Relaxed structures from a DFT study of an O vacancy holding one H in amorphous In-Ga-Zn oxide (In:Ga:Zn = 5:1:6)

They can include metastable forms and reference structures, such as a clean host or a free molecule. Learned potentials proposed many of the starting structures, and made any amorphous part.

A periodic cell (Ga6HIn30O89Zn36, charge +1), relaxed in HSE06:
162
Lattice="12.7773 0 0 0 12.7773 0 0 0 12.7773" pbc="T T T"
In 1.979 4.612 0.05
O 12.547 4.006 0.077
O 1.122 6.528 0.075
Zn 5.149 8.636 0.088
O 7.674 0.212 0.298
Zn 4.28 12.003 0.38
In 1.117 8.54 0.563
Zn 9.101 11.599 0.624
O 4.325 4.087 0.814
In 8.48 5.159 0.779
O 7.761 7.036 0.786
O 9.272 9.722 0.811
Zn 5.089 2.319 1.098
O 10.253 1.845 1.339
O 10.523 5.558 1.39
O 2.607 12.56 1.373
Zn 11.75 0.01 1.476
O 12.535 10.895 1.67
In 2.017 1.849 1.837
O 6.821 2.294 1.788
In 11.504 3.369 1.788
In 11.075 9.395 1.802
O 5.555 8.763 1.985
O 5.42 11.959 2.044
Zn 6.893 0.409 2.141
O 2.03 4.16 2.142
O 0.007 1.617 2.296
O 10.045 12.154 2.295
In 6.434 6.908 2.43
O 1.917 8.903 2.415
Ga 3.8 4.711 2.508
O 7.501 5.017 2.638
O 4.438 6.389 2.568
O 12.254 7.619 2.739
O 3.894 1.841 2.79
Zn 3.737 8.293 2.759
Zn 1.138 10.746 2.996
Ga 11.193 6.163 3.051
Zn 5.954 10.325 3.085
Zn 9.671 1.195 3.166
Zn 7.403 3.163 3.326
In 3.717 12.369 3.324
O 11.972 4.53 3.407
O 10.24 9.52 3.732
O 7.992 0.278 3.801
O 9.305 3.058 3.824
O 4.082 10.323 3.804
Zn 9.08 11.267 3.787
Zn 1.045 4.265 3.873
O 1.595 12.429 4.07
Zn 0.116 1.133 4.217
O 3.974 4.21 4.27
O 9.931 6.57 4.308
In 0.942 7.852 4.34
Zn 8.723 8.419 4.307
O 7.471 10.145 4.28
Zn 8.368 5.438 4.376
O 7.219 7.147 4.352
Ga 4.47 2.41 4.607
O 1.41 2.523 4.61
O 3.136 7.674 4.642
O 4.944 0.51 4.817
O 0.649 9.963 4.763
O 6.342 2.758 5.016
O 11.13 1.169 5.08
O 1.351 5.783 5.061
In 11.392 9.805 5.48
In 7.083 0.822 5.551
In 3.462 5.787 5.641
In 3.729 9.395 5.623
In 9.997 3.011 5.734
O 9.626 11.187 5.803
O 12.143 7.912 5.878
Zn 10.675 6.725 6.116
In 1.286 11.613 6.061
O 8.395 4.629 6.201
Ga 1.944 2.296 6.328
O 3.77 2.338 6.375
O 11.293 4.681 6.4
O 5.48 5.703 6.408
In 6.768 7.291 6.419
O 8.597 8.398 6.399
In 7.685 10.384 6.416
Zn 6.538 3.992 6.519
O 3.216 11.156 6.462
Zn 4.356 12.668 6.544
Zn 0.529 5.256 6.704
O 5.496 8.915 6.729
O 8.752 1.564 6.785
In 10.539 12.772 6.777
O 12.132 11.241 6.911
O 6.525 12.078 6.874
O 1.405 0.691 7.065
O 2.556 8.293 7.234
H 11.045 4.685 7.332
O 0.939 3.425 7.369
O 3.11 5.063 7.603
Zn 8.713 5.327 8.032
O 10.214 6.649 8.027
Zn 4.454 2.35 8.304
In 12.146 2.353 8.344
Zn 4.87 5.29 8.343
O 4.352 0.388 8.426
O 5.941 3.611 8.427
O 0.682 6.135 8.453
O 7.446 6.79 8.514
In 4.245 8.547 8.454
O 8.102 10.12 8.469
Ga 1.329 7.899 8.563
In 8.964 8.24 8.643
Zn 12.622 10.467 8.721
Zn 5.763 11.857 8.709
O 9.891 12.709 8.82
O 1.647 11.032 8.93
In 2.177 0.28 9.044
In 9.062 1.81 8.995
O 8.908 3.87 9.248
In 1.883 4.298 9.18
O 12.463 8.507 9.218
Zn 11.736 6.575 9.278
O 4.68 10.315 9.368
O 2.909 2.37 9.546
O 4.812 6.845 9.453
O 0.232 0.97 9.731
O 12.746 3.699 9.92
O 2.54 8.344 9.936
In 9.061 11.064 10.03
O 11.311 10.783 10.096
Zn 7.079 3.73 10.185
Zn 6.543 6.898 10.371
O 6.878 11.846 10.4
O 7.57 1.814 10.607
O 9.427 8.9 10.609
In 2.827 10.417 10.613
Zn 10.275 4.128 10.736
In 11.448 12.735 10.678
O 10.599 2.067 10.808
O 2.768 4.987 10.942
O 10.902 5.938 10.869
Zn 3.273 6.845 10.87
Zn 5.948 10.186 10.858
Zn 11.412 9.073 11.006
O 2.65 12.532 11.122
Zn 3.346 1.6 11.329
O 6.585 5.177 11.292
O 6.668 8.537 11.436
In 0.123 2.35 11.514
Ga 6.636 0.492 11.553
O 9.642 12.32 11.644
O 1.426 10.121 12.117
O 4.456 10.369 12.158
O 5.011 1.041 12.275
O 9.034 3.785 12.253
In 9.133 1.709 12.386
Zn 5.084 5.378 12.398
Zn 8.392 8.504 12.393
O 12.546 0.407 12.451
O 4.18 7.041 12.525
O 2.037 2.447 12.551
In 11.875 6.146 12.637
Zn 1.332 11.974 12.682
O 11.806 8.341 12.764

A periodic cell (Ga6HIn30O89Zn36, charge +1), relaxed in r2SCAN:
162
Lattice="12.7773 0 0 0 12.7773 0 0 0 12.7773" pbc="T T T"
In 1.998 4.641 0.039
O 1.115 6.54 0.006
O 12.554 4.015 0.111
Zn 5.104 8.653 0.067
O 7.645 0.197 0.294
Zn 4.246 12.012 0.34
In 1.128 8.55 0.516
Zn 9.078 11.599 0.627
In 8.443 5.156 0.744
O 4.33 4.1 0.812
O 7.795 7.065 0.801
O 9.251 9.734 0.835
Zn 5.132 2.358 1.092
O 10.269 1.847 1.253
O 2.596 12.585 1.345
O 10.496 5.519 1.407
Zn 11.749 12.774 1.455
O 12.536 10.897 1.686
In 2.057 1.889 1.778
O 6.876 2.306 1.789
In 11.495 3.365 1.82
In 11.076 9.372 1.805
O 5.548 8.78 1.943
O 5.391 11.934 1.996
Zn 6.817 0.405 2.107
O 2.027 4.168 2.148
O 0.026 1.597 2.273
O 10.04 12.178 2.297
In 6.427 6.931 2.405
O 1.909 8.902 2.386
Ga 3.804 4.721 2.519
O 4.428 6.405 2.524
O 7.498 5.016 2.644
O 12.246 7.595 2.742
Zn 3.724 8.293 2.721
O 3.933 1.852 2.764
Zn 9.457 1.203 2.922
Zn 1.135 10.68 3.019
Ga 11.165 6.151 3.067
Zn 5.966 10.319 3.052
In 3.722 12.351 3.306
Zn 7.416 3.189 3.354
O 11.972 4.525 3.441
O 7.931 0.235 3.749
O 10.225 9.522 3.733
O 9.348 2.923 3.829
O 4.09 10.29 3.758
Zn 9.06 11.255 3.769
Zn 1.047 4.246 3.895
Zn 0.364 0.99 4.086
O 1.671 12.312 4.095
O 3.987 4.221 4.28
O 9.911 6.566 4.332
O 7.178 7.183 4.346
Zn 8.723 8.412 4.319
O 7.454 10.143 4.256
Zn 8.299 5.509 4.376
In 0.926 7.799 4.375
Ga 4.476 2.414 4.596
O 1.47 2.502 4.603
O 3.122 7.639 4.603
O 4.944 0.51 4.806
O 0.635 9.922 4.8
O 6.357 2.77 5.015
O 1.325 5.734 5.122
O 11.571 1.143 5.379
In 7.1 0.825 5.533
In 11.353 9.742 5.511
In 3.758 9.36 5.578
In 3.419 5.779 5.699
In 9.949 3.195 5.774
O 9.581 11.201 5.779
O 12.127 7.849 5.894
H 12.154 1.561 6.037
Zn 10.757 6.529 6.145
O 8.316 4.689 6.183
In 1.307 11.503 6.166
Ga 1.981 2.291 6.342
O 3.809 2.351 6.385
O 5.455 5.711 6.432
In 6.79 7.261 6.45
O 8.583 8.426 6.387
In 7.605 10.364 6.411
Zn 6.49 4 6.538
O 11.226 4.623 6.506
O 3.283 11.112 6.475
Zn 4.351 12.682 6.541
O 8.84 1.554 6.724
Zn 0.325 5.147 6.684
O 5.538 8.937 6.714
O 6.524 12.113 6.888
In 10.481 12.686 6.875
O 1.437 0.655 7.008
O 12.088 11.181 6.952
O 2.563 8.241 7.187
O 0.944 3.381 7.391
O 3.162 5.022 7.655
Zn 8.841 5.342 8.007
O 10.231 6.727 8.049
Zn 4.469 2.365 8.323
O 4.337 0.402 8.427
In 12.031 2.544 8.413
Zn 4.904 5.3 8.397
O 0.681 6.104 8.417
In 4.249 8.56 8.425
O 5.958 3.611 8.452
O 7.471 6.772 8.526
Ga 1.313 7.865 8.517
O 8.072 10.139 8.48
In 8.972 8.27 8.641
Zn 12.601 10.413 8.748
Zn 5.753 11.882 8.708
O 1.615 11.057 8.84
O 9.843 12.703 8.882
In 2.134 0.331 9.028
In 9.055 1.843 8.974
O 8.872 3.901 9.248
In 1.895 4.324 9.182
O 12.464 8.477 9.232
Zn 11.742 6.502 9.264
O 4.672 10.338 9.347
O 2.905 2.385 9.541
O 4.829 6.876 9.471
O 0.2 1.039 9.706
O 2.526 8.363 9.887
O 12.75 3.801 9.98
O 11.29 10.764 10.108
In 9.019 11.057 10.084
Zn 7.086 3.766 10.217
Zn 6.579 6.912 10.361
O 6.857 11.844 10.406
O 7.547 1.818 10.596
O 9.399 8.915 10.649
In 2.802 10.441 10.56
Zn 10.247 4.161 10.728
In 11.457 12.734 10.654
O 10.604 2.108 10.777
Zn 3.251 6.881 10.845
Zn 5.93 10.175 10.842
O 2.853 4.996 10.942
O 10.853 5.966 10.874
Zn 11.398 9.043 11.005
O 2.628 12.549 11.098
Zn 3.355 1.618 11.305
O 6.582 5.21 11.334
Ga 6.604 0.496 11.547
In 0.103 2.372 11.526
O 6.646 8.538 11.45
O 9.657 12.347 11.672
O 1.371 10.145 12.054
O 4.416 10.378 12.128
O 8.979 3.785 12.201
O 4.994 1.066 12.282
In 9.11 1.703 12.325
O 12.546 0.408 12.443
Zn 5.023 5.415 12.364
Zn 8.381 8.521 12.399
O 2.048 2.477 12.509
O 4.103 7.074 12.534
In 11.855 6.133 12.646
Zn 1.322 11.978 12.679
O 11.789 8.334 12.768

A periodic cell (Ga6HIn30O89Zn36, charge +1), relaxed in HSE06:
162
Lattice="12.7773 0 0 0 12.7773 0 0 0 12.7773" pbc="T T T"
In 1.989 4.637 0.031
O 1.114 6.535 0.044
O 12.568 4.011 0.077
Zn 5.116 8.643 0.069
O 7.673 0.225 0.298
Zn 4.272 12.007 0.35
In 1.132 8.549 0.511
Zn 9.11 11.61 0.627
O 4.333 4.087 0.815
In 8.498 5.153 0.798
O 7.785 7.033 0.795
O 9.278 9.737 0.834
Zn 5.138 2.347 1.09
O 10.239 1.933 1.29
O 2.616 12.586 1.341
O 10.529 5.546 1.39
Zn 11.777 12.748 1.463
O 12.527 10.879 1.711
In 2.076 1.878 1.755
O 6.855 2.296 1.829
In 11.57 3.358 1.793
In 11.086 9.358 1.814
O 5.548 8.759 1.953
O 5.408 11.933 2.011
Zn 6.844 0.398 2.126
O 2.03 4.154 2.131
O 0.056 1.586 2.252
O 10.049 12.225 2.293
In 6.432 6.918 2.406
O 1.923 8.891 2.363
Ga 3.801 4.709 2.514
O 4.445 6.383 2.532
O 7.515 5.016 2.657
Zn 3.721 8.262 2.724
O 3.918 1.844 2.773
O 12.25 7.602 2.766
Zn 9.482 1.246 2.967
Zn 1.158 10.65 3.01
Ga 11.18 6.148 3.064
Zn 5.963 10.3 3.064
In 3.739 12.346 3.305
Zn 7.402 3.19 3.376
O 11.993 4.526 3.399
O 10.238 9.539 3.736
O 7.951 0.251 3.777
O 4.093 10.289 3.771
Zn 9.088 11.279 3.775
O 9.305 2.939 3.918
Zn 1.059 4.239 3.892
Zn 0.386 0.967 4.068
O 1.693 12.293 4.083
O 3.961 4.213 4.276
O 9.919 6.576 4.313
O 7.176 7.195 4.339
Zn 8.72 8.434 4.324
O 7.474 10.164 4.259
Zn 8.308 5.532 4.384
In 0.912 7.788 4.399
Ga 4.46 2.406 4.601
O 1.437 2.494 4.618
O 3.093 7.627 4.612
O 4.933 0.505 4.813
O 0.644 9.912 4.796
O 6.334 2.762 5.035
O 1.312 5.726 5.128
O 11.576 1.046 5.327
In 7.095 0.833 5.542
In 11.373 9.756 5.499
In 3.737 9.346 5.57
In 3.399 5.763 5.697
O 9.616 11.213 5.79
H 12.057 1.643 5.917
In 9.864 3.235 5.853
O 12.109 7.864 5.89
Zn 10.738 6.547 6.145
In 1.305 11.507 6.14
O 8.278 4.729 6.203
Ga 1.964 2.271 6.343
O 3.785 2.357 6.375
O 5.429 5.737 6.418
In 6.758 7.287 6.435
O 8.546 8.439 6.387
In 7.651 10.396 6.401
Zn 6.453 4.022 6.532
O 11.204 4.64 6.481
O 3.258 11.084 6.472
Zn 4.345 12.641 6.537
Zn 0.31 5.129 6.694
O 5.491 8.925 6.709
O 8.821 1.561 6.758
O 12.111 11.17 6.948
O 6.534 12.108 6.874
In 10.519 12.694 6.882
O 1.47 0.63 7.018
O 2.537 8.25 7.2
O 0.933 3.363 7.387
O 3.142 5.017 7.649
Zn 8.803 5.372 8.036
O 10.2 6.753 8.05
Zn 4.451 2.356 8.298
O 4.344 0.392 8.413
In 12.05 2.498 8.401
O 5.929 3.617 8.436
Zn 4.883 5.312 8.388
O 0.67 6.099 8.423
In 4.217 8.579 8.417
O 7.447 6.806 8.514
Ga 1.31 7.852 8.535
O 8.109 10.169 8.463
In 8.943 8.287 8.636
Zn 5.761 11.878 8.71
Zn 12.617 10.415 8.756
O 1.63 11.054 8.885
O 9.866 12.711 8.877
In 2.146 0.314 9.032
In 9.069 1.835 8.992
O 8.875 3.891 9.235
In 1.884 4.309 9.173
Zn 11.722 6.52 9.246
O 12.466 8.478 9.239
O 4.807 6.899 9.443
O 4.675 10.331 9.353
O 2.903 2.372 9.536
O 0.202 1.015 9.711
O 2.518 8.362 9.898
O 12.758 3.758 9.955
O 11.303 10.779 10.116
In 9.043 11.065 10.073
Zn 7.071 3.749 10.188
Zn 6.545 6.923 10.354
O 6.871 11.842 10.411
O 7.566 1.813 10.591
O 9.395 8.929 10.633
In 2.812 10.432 10.575
Zn 10.217 4.164 10.738
In 11.454 12.739 10.665
O 10.601 2.108 10.801
Zn 3.266 6.873 10.837
Zn 5.93 10.18 10.846
O 2.803 5 10.934
O 10.88 5.951 10.873
Zn 11.389 9.049 11.002
O 2.646 12.547 11.095
Zn 3.369 1.611 11.3
O 6.521 5.199 11.258
Ga 6.637 0.496 11.549
In 0.12 2.362 11.505
O 6.656 8.544 11.453
O 9.655 12.351 11.661
O 1.401 10.145 12.077
O 4.426 10.374 12.132
O 8.934 3.801 12.206
O 5.019 1.059 12.273
In 9.125 1.726 12.347
O 12.548 0.41 12.441
Zn 5.028 5.394 12.366
Zn 8.382 8.519 12.412
O 2.051 2.473 12.501
O 4.121 7.061 12.524
In 11.871 6.143 12.632
Zn 1.349 11.995 12.655
O 11.803 8.336 12.769

A periodic cell (Ga6HIn30O89Zn36, charge +1), relaxed in r2SCAN:
162
Lattice="12.7773 0 0 0 12.7773 0 0 0 12.7773" pbc="T T T"
O 12.59 3.984 0.014
In 2 4.611 0.078
O 1.119 6.537 0.08
Zn 5.107 8.642 0.072
O 7.72 0.218 0.254
Zn 4.305 11.987 0.345
In 1.063 8.566 0.552
In 8.52 5.221 0.661
Zn 9.118 11.623 0.693
O 4.241 4.125 0.838
O 8.006 7.175 0.88
O 9.251 9.766 0.881
Zn 4.999 2.351 1.083
O 10.58 5.513 1.349
O 10.075 2.042 1.432
O 2.639 12.528 1.385
O 6.78 2.31 1.631
Zn 11.877 12.633 1.567
In 11.537 3.402 1.74
O 12.58 10.753 1.666
In 1.989 1.833 1.847
In 11.045 9.321 1.822
O 5.56 8.796 1.938
O 5.445 11.948 1.996
Zn 6.883 0.439 2.06
O 12.743 1.592 2.25
O 1.982 4.172 2.184
O 10.133 12.2 2.298
In 6.498 6.975 2.373
O 1.956 8.929 2.366
O 7.426 5.039 2.459
O 4.475 6.409 2.483
Ga 3.748 4.767 2.579
O 12.267 7.608 2.719
Zn 3.741 8.28 2.738
O 3.874 1.846 2.769
Ga 11.2 6.142 3.028
Zn 6 10.331 3.05
Zn 1.163 10.669 3.029
Zn 9.72 1.266 3.178
Zn 7.327 3.201 3.16
In 3.725 12.307 3.299
O 11.95 4.496 3.453
O 8.026 0.359 3.677
O 10.235 9.582 3.77
O 4.133 10.272 3.799
Zn 9.117 11.339 3.796
O 9.14 3.382 3.86
Zn 1.042 4.272 3.932
O 1.562 12.4 4.054
Zn 0.077 1.088 4.161
Zn 8.427 5.379 4.217
O 3.853 4.247 4.343
O 9.938 6.598 4.261
O 7.255 7.178 4.287
Zn 8.738 8.435 4.284
O 7.496 10.226 4.251
In 0.899 7.813 4.396
Ga 4.402 2.42 4.546
O 1.375 2.47 4.553
O 3.076 7.638 4.596
O 4.969 0.475 4.744
O 11.023 1.268 4.849
O 6.262 2.804 4.838
O 0.641 9.923 4.796
O 1.253 5.739 5.202
In 7.044 0.86 5.397
In 11.339 9.802 5.545
In 10.149 3.142 5.596
In 3.815 9.31 5.626
In 3.318 5.833 5.849
O 9.579 11.361 5.843
O 12.091 7.885 5.9
Zn 10.652 6.616 6.115
In 1.297 11.564 6.064
O 8.111 5.143 6.222
Ga 1.901 2.242 6.276
O 3.72 2.166 6.296
Zn 6.458 4.099 6.252
In 6.941 7.13 6.392
O 8.639 8.488 6.386
In 7.64 10.408 6.398
O 3.255 11.106 6.422
O 5.365 5.768 6.472
Zn 4.388 12.647 6.491
O 8.645 1.784 6.571
O 11.064 4.669 6.561
Zn 0.167 5.109 6.7
O 5.619 8.846 6.708
In 10.528 0.18 6.786
O 12.106 11.26 6.897
O 6.549 12.183 6.868
O 1.334 0.662 7.085
O 2.748 7.965 7.215
O 0.858 3.339 7.312
O 3.254 4.709 7.702
Zn 8.906 5.34 8.041
O 10.229 6.809 8.044
O 6.106 3.269 8.096
Zn 4.364 2.343 8.205
In 12.226 2.018 8.258
O 4.354 0.337 8.396
Zn 5.016 5.113 8.36
O 0.708 6.059 8.407
In 7.922 2.106 8.539
Ga 1.423 7.795 8.548
In 4.448 8.355 8.462
O 8.024 10.208 8.49
O 7.496 6.8 8.615
In 8.937 8.328 8.644
Zn 12.644 10.415 8.634
Zn 5.758 11.796 8.679
O 1.685 10.935 8.84
O 9.251 0.313 8.881
In 2.245 0.185 9.024
In 1.793 4.219 9.136
O 8.95 3.827 9.224
Zn 11.753 6.579 9.206
O 12.575 8.492 9.222
O 4.74 10.212 9.322
H 9.815 0.829 9.495
O 2.883 2.302 9.523
O 4.901 6.619 9.533
O 0.317 0.808 9.811
O 12.603 3.525 9.802
O 2.664 8.247 9.884
O 11.208 10.825 9.871
In 8.961 11.154 10.066
Zn 6.635 6.897 10.428
O 6.815 11.897 10.432
Zn 10.609 3.919 10.487
In 2.851 10.313 10.548
O 9.412 8.983 10.636
O 7.448 1.931 10.664
Zn 7.674 3.914 10.796
O 10.944 5.834 10.765
Zn 3.296 6.702 10.845
O 2.624 4.923 10.908
Zn 11.403 9.093 10.917
Zn 5.957 10.194 10.872
In 11.653 12.523 10.916
O 10.805 1.875 10.959
O 2.727 12.449 11.102
Zn 3.34 1.566 11.299
In 0.17 2.28 11.513
O 6.67 8.55 11.474
Ga 6.591 0.558 11.583
O 6.797 5.337 11.658
O 9.737 12.24 11.696
O 1.335 10.091 11.984
O 9.159 3.799 12.112
O 4.418 10.344 12.132
O 4.958 1.034 12.31
In 9.229 1.672 12.364
Zn 8.431 8.573 12.391
In 11.882 6.134 12.543
O 4.158 7.043 12.497
O 12.699 0.313 12.594
O 2.068 2.409 12.554
Zn 5.171 5.466 12.633
O 11.752 8.337 12.69
Zn 1.481 11.886 12.688

A periodic cell (Ga6HIn30O89Zn36, charge +1), relaxed in HSE06:
162
Lattice="12.7773 0 0 0 12.7773 0 0 0 12.7773" pbc="T T T"
O 12.59 3.977 0.004
In 1.986 4.6 0.068
O 1.115 6.522 0.092
Zn 5.123 8.645 0.077
O 7.741 0.236 0.252
Zn 4.322 11.983 0.355
In 1.089 8.55 0.524
In 8.533 5.233 0.676
Zn 9.147 11.623 0.682
O 4.236 4.11 0.828
O 7.984 7.167 0.874
O 9.294 9.762 0.875
Zn 5.004 2.341 1.08
O 10.589 5.537 1.335
O 10.082 2.079 1.448
O 2.65 12.53 1.382
Zn 11.889 12.631 1.571
O 6.769 2.302 1.66
In 11.565 3.405 1.728
O 12.573 10.761 1.689
In 1.999 1.822 1.822
In 11.074 9.317 1.828
O 5.555 8.778 1.955
O 5.452 11.949 2.012
Zn 6.899 0.435 2.068
O 12.764 1.596 2.244
O 1.985 4.161 2.163
O 1.977 8.925 2.317
O 10.128 12.23 2.293
In 6.506 6.969 2.385
O 7.447 5.046 2.463
O 4.495 6.382 2.468
Ga 3.747 4.751 2.561
O 12.274 7.613 2.741
Zn 3.734 8.241 2.726
O 3.857 1.845 2.773
Ga 11.204 6.147 3.02
Zn 1.188 10.639 3.018
Zn 5.987 10.318 3.069
Zn 9.716 1.286 3.188
Zn 7.324 3.213 3.171
In 3.731 12.313 3.296
O 11.969 4.509 3.412
O 8.027 0.369 3.701
O 10.252 9.588 3.77
O 4.124 10.287 3.815
Zn 9.135 11.349 3.794
O 9.127 3.385 3.903
Zn 1.049 4.264 3.919
O 1.568 12.389 4.049
Zn 0.087 1.104 4.157
Zn 8.435 5.388 4.234
O 3.838 4.245 4.325
O 9.945 6.602 4.251
O 7.255 7.184 4.287
Zn 8.742 8.445 4.3
O 7.512 10.238 4.253
In 0.886 7.788 4.425
Ga 4.388 2.422 4.552
O 1.364 2.478 4.583
O 3.054 7.622 4.591
O 4.947 0.483 4.756
O 6.246 2.803 4.844
O 0.665 9.899 4.788
O 11.027 1.276 4.864
O 1.249 5.726 5.206
In 7.029 0.873 5.401
In 11.375 9.801 5.519
In 10.131 3.121 5.625
In 3.79 9.29 5.613
In 3.31 5.812 5.833
O 9.617 11.37 5.845
O 12.077 7.887 5.897
In 1.308 11.563 6.038
Zn 10.645 6.604 6.117
O 8.086 5.171 6.235
Ga 1.902 2.233 6.293
O 3.714 2.202 6.301
Zn 6.454 4.095 6.264
In 6.906 7.14 6.383
O 8.595 8.497 6.392
In 7.693 10.442 6.384
O 3.237 11.069 6.428
O 11.067 4.656 6.534
O 5.347 5.76 6.457
Zn 4.394 12.587 6.484
O 8.613 1.802 6.585
Zn 0.174 5.083 6.714
O 5.557 8.804 6.702
In 10.573 0.173 6.783
O 6.547 12.167 6.843
O 12.135 11.243 6.873
O 1.354 0.642 7.082
O 2.706 7.98 7.214
O 0.855 3.315 7.337
O 3.218 4.746 7.7
O 10.202 6.821 8.042
O 6.105 3.268 8.109
Zn 8.858 5.367 8.06
Zn 4.38 2.309 8.197
In 12.231 2.009 8.275
Zn 4.985 5.126 8.343
O 4.352 0.314 8.378
O 0.689 6.049 8.418
In 4.403 8.358 8.448
O 8.059 10.235 8.47
In 7.934 2.129 8.55
O 7.476 6.829 8.617
Ga 1.405 7.782 8.551
In 8.913 8.339 8.635
Zn 12.655 10.421 8.636
Zn 5.764 11.781 8.678
O 9.252 0.336 8.89
O 1.69 10.944 8.87
In 2.247 0.18 9.024
In 1.791 4.21 9.14
O 8.944 3.844 9.235
Zn 11.73 6.587 9.194
O 12.565 8.493 9.216
O 4.739 10.194 9.322
H 9.813 0.844 9.505
O 2.894 2.295 9.514
O 4.885 6.636 9.515
O 0.314 0.807 9.815
O 12.603 3.507 9.806
O 2.644 8.245 9.882
O 11.22 10.847 9.873
In 8.977 11.166 10.051
Zn 6.606 6.906 10.434
O 6.825 11.894 10.431
Zn 10.603 3.926 10.501
In 2.857 10.311 10.549
O 9.411 8.998 10.614
O 7.447 1.934 10.658
Zn 7.662 3.909 10.816
O 10.962 5.836 10.775
Zn 3.296 6.702 10.84
O 2.599 4.927 10.907
Zn 11.396 9.098 10.911
Zn 5.951 10.195 10.869
In 11.644 12.538 10.916
O 10.802 1.882 10.987
O 2.732 12.448 11.091
Zn 3.347 1.556 11.294
In 0.168 2.273 11.511
O 6.681 8.563 11.479
Ga 6.613 0.557 11.579
O 6.777 5.339 11.649
O 9.737 12.241 11.682
O 1.366 10.086 11.994
O 9.138 3.802 12.135
O 4.424 10.346 12.13
O 4.976 1.025 12.301
In 9.239 1.687 12.39
Zn 8.436 8.58 12.399
O 2.06 2.403 12.543
In 11.889 6.144 12.542
O 4.162 7.052 12.487
O 12.698 0.307 12.584
Zn 5.159 5.466 12.637
O 11.779 8.341 12.689
Zn 1.493 11.892 12.671
